Relaxed surfaces of ZnGaSnSb3 (Imm2)

Miller indices refer to the conventional cell with roughly a = 4.5 Å, b = 4.5 Å, c = 18.8 Å. A slab's termination, or an adsorbate's site, needn't be the most stable one. Unless it was free, the lattice is the bulk crystal's, which may come from another functional.

A (100) slab (4 Ga, 12 Sb, 4 Sn and 4 Zn atoms), relaxed in r2SCAN with the first 12 atoms held:
24
Lattice="4.452 0 0 0 18.705 0 0 0 20.9264" pbc="T T F"
Sb 0 1.439 9.355
Sn 2.226 3.174 9.355
Sb 0 7.95 9.355
Zn 2.226 9.349 9.355
Sb 0 14.303 9.355
Ga 2.226 15.837 9.355
Sb 2.226 4.951 11.571
Ga 0 6.484 11.571
Sb 2.226 10.792 11.571
Sn 0 12.526 11.571
Sb 2.226 17.302 11.571
Zn 0 18.702 11.571
Sb 2.226 4.647 6.917
Sb 2.226 10.644 6.918
Sb 2.226 16.943 6.979
Sn 0 12.234 7.449
Zn 0 18.181 7.577
Ga 0 5.91 7.741
Ga 2.226 15.262 13.186
Zn 2.226 8.828 13.349
Sn 2.226 2.882 13.478
Sb 0 7.59 13.948
Sb 0 1.291 14.009
Sb 0 14 14.009

A (100) slab (4 Ga, 12 Sb, 4 Sn and 4 Zn atoms), relaxed in r2SCAN with the first 12 atoms held:
24
Lattice="4.452 0 0 0 18.705 0 0 0 20.9264" pbc="T T F"
Sb 2.226 4.647 5.667
Sb 2.226 10.644 5.668
Sb 2.226 16.943 5.729
Sn 0 12.234 6.199
Zn 0 18.181 6.327
Ga 0 5.91 6.491
Sb 0 1.439 8.105
Sn 2.226 3.174 8.105
Sb 0 7.95 8.105
Zn 2.226 9.349 8.105
Sb 0 14.303 8.105
Ga 2.226 15.837 8.105
Sb 2.226 5.015 10.29
Sb 2.226 10.766 10.349
Sb 2.226 17.309 10.347
Zn 0 0.035 10.353
Ga 0 6.593 10.439
Sn 0 12.516 10.395
Ga 2.226 15.271 11.963
Sn 2.226 2.902 12.131
Zn 2.226 8.862 12.186
Sb 0 1.356 12.777
Sb 0 7.64 12.818
Sb 0 14.019 12.808

A (100) slab with N added as an adsorbate (8 Ga, 1 N, 24 Sb, 8 Sn and 8 Zn atoms), relaxed in r2SCAN with the first 24 atoms held:
49
Lattice="8.9041 0 0 0 18.705 0 0 0 20.9264" pbc="T T F"
Sb 2.226 4.647 5.667
Sb 6.678 4.647 5.667
Sb 2.226 10.644 5.668
Sb 6.678 10.644 5.668
Sb 2.226 16.943 5.729
Sb 6.678 16.943 5.729
Sn 0 12.234 6.199
Sn 4.452 12.234 6.199
Zn 0 18.181 6.327
Zn 4.452 18.181 6.327
Ga 0 5.91 6.491
Ga 4.452 5.91 6.491
Sb 0 1.439 8.105
Sb 4.452 1.439 8.105
Sn 2.226 3.174 8.105
Sn 6.678 3.174 8.105
Sb 0 7.95 8.105
Sb 4.452 7.95 8.105
Zn 2.226 9.349 8.105
Zn 6.678 9.349 8.105
Sb 0 14.303 8.105
Sb 4.452 14.303 8.105
Ga 2.226 15.837 8.105
Ga 6.678 15.837 8.105
Sb 2.054 4.908 10.3
Sb 6.804 10.824 10.297
Sb 2.234 17.337 10.336
Sb 6.69 17.329 10.332
Zn 0.012 0.084 10.381
Zn 4.459 0.072 10.378
Sb 6.609 4.995 10.388
Ga 4.267 6.405 10.376
Ga 8.819 6.653 10.425
Sb 2.307 10.748 10.354
Sn 0.122 12.572 10.388
Sn 4.503 12.544 10.454
N 0.19 7.986 11.711
Zn 2.026 8.558 11.905
Ga 2.245 15.312 11.966
Ga 6.703 15.305 11.956
Sn 6.672 2.783 12.165
Sn 2.232 3.198 12.576
Sb 8.008 9.425 12.603
Sb 0.046 1.366 12.799
Sb 4.399 1.354 12.779
Zn 5.731 8.308 12.845
Sb 0.026 14.041 12.816
Sb 4.477 14.066 12.845
Sb 3.688 6.913 12.952

A (100) slab with N added as an adsorbate (8 Ga, 1 N, 24 Sb, 8 Sn and 8 Zn atoms), relaxed in r2SCAN with the first 24 atoms held:
49
Lattice="8.9041 0 0 0 18.705 0 0 0 20.9264" pbc="T T F"
Sb 2.226 4.647 5.667
Sb 6.678 4.647 5.667
Sb 2.226 10.644 5.668
Sb 6.678 10.644 5.668
Sb 2.226 16.943 5.729
Sb 6.678 16.943 5.729
Sn 0 12.234 6.199
Sn 4.452 12.234 6.199
Zn 0 18.181 6.327
Zn 4.452 18.181 6.327
Ga 0 5.91 6.491
Ga 4.452 5.91 6.491
Sb 0 1.439 8.105
Sb 4.452 1.439 8.105
Sn 2.226 3.174 8.105
Sn 6.678 3.174 8.105
Sb 0 7.95 8.105
Sb 4.452 7.95 8.105
Zn 2.226 9.349 8.105
Zn 6.678 9.349 8.105
Sb 0 14.303 8.105
Sb 4.452 14.303 8.105
Ga 2.226 15.837 8.105
Ga 6.678 15.837 8.105
Sb 6.418 10.869 10.226
Sb 2.43 4.929 10.318
Sb 6.813 4.998 10.341
Sb 2.074 10.859 10.297
Sb 2.208 17.322 10.341
Sb 6.66 17.317 10.338
Zn 4.432 0.063 10.369
Zn 8.893 0.06 10.367
Ga 0.234 6.481 10.402
Ga 4.591 6.615 10.429
Sn 8.744 12.595 10.451
Sn 4.23 12.671 10.459
N 6.304 9.761 11.917
Ga 2.163 15.327 12.011
Ga 6.621 15.323 12.002
Sn 6.746 2.793 12.113
Zn 2.437 8.977 12.055
Sn 2.295 3.13 12.528
Sb 4.898 8.312 12.516
Zn 7.836 8.866 12.457
Sb 0.094 1.348 12.768
Sb 4.489 1.344 12.774
Sb 0.712 7.239 12.922
Sb 4.386 14.088 12.904
Sb 8.84 14.065 12.879

A (100) slab (8 Ga, 24 Sb, 8 Sn and 8 Zn atoms), relaxed in r2SCAN with the first 24 atoms held:
48
Lattice="8.9041 0 0 0 18.705 0 0 0 20.9264" pbc="T T F"
Sb 2.226 4.647 5.667
Sb 6.678 4.647 5.667
Sb 2.226 10.644 5.668
Sb 6.678 10.644 5.668
Sb 2.226 16.943 5.729
Sb 6.678 16.943 5.729
Sn 0 12.234 6.199
Sn 4.452 12.234 6.199
Zn 0 18.181 6.327
Zn 4.452 18.181 6.327
Ga 0 5.91 6.491
Ga 4.452 5.91 6.491
Sb 0 1.439 8.105
Sb 4.452 1.439 8.105
Sn 2.226 3.174 8.105
Sn 6.678 3.174 8.105
Sb 0 7.95 8.105
Sb 4.452 7.95 8.105
Zn 2.226 9.349 8.105
Zn 6.678 9.349 8.105
Sb 0 14.303 8.105
Sb 4.452 14.303 8.105
Ga 2.226 15.837 8.105
Ga 6.678 15.837 8.105
Sb 2.225 5.007 10.293
Sb 6.677 5.007 10.293
Sb 2.228 10.77 10.346
Sb 6.679 10.771 10.345
Sb 2.228 17.312 10.348
Sb 6.681 17.314 10.349
Zn 0.003 0.04 10.355
Zn 4.453 0.038 10.354
Ga 4.452 6.591 10.438
Ga 8.903 6.591 10.438
Sn 0.002 12.519 10.392
Sn 4.453 12.52 10.393
Ga 2.228 15.274 11.963
Ga 6.681 15.275 11.964
Sn 6.686 2.907 12.149
Sn 2.225 2.915 12.159
Zn 2.225 8.868 12.182
Zn 6.677 8.869 12.182
Sb 0.005 1.356 12.783
Sb 4.454 1.364 12.777
Sb 4.452 7.633 12.82
Sb 8.903 7.635 12.82
Sb 0.002 14.02 12.806
Sb 4.454 14.021 12.806
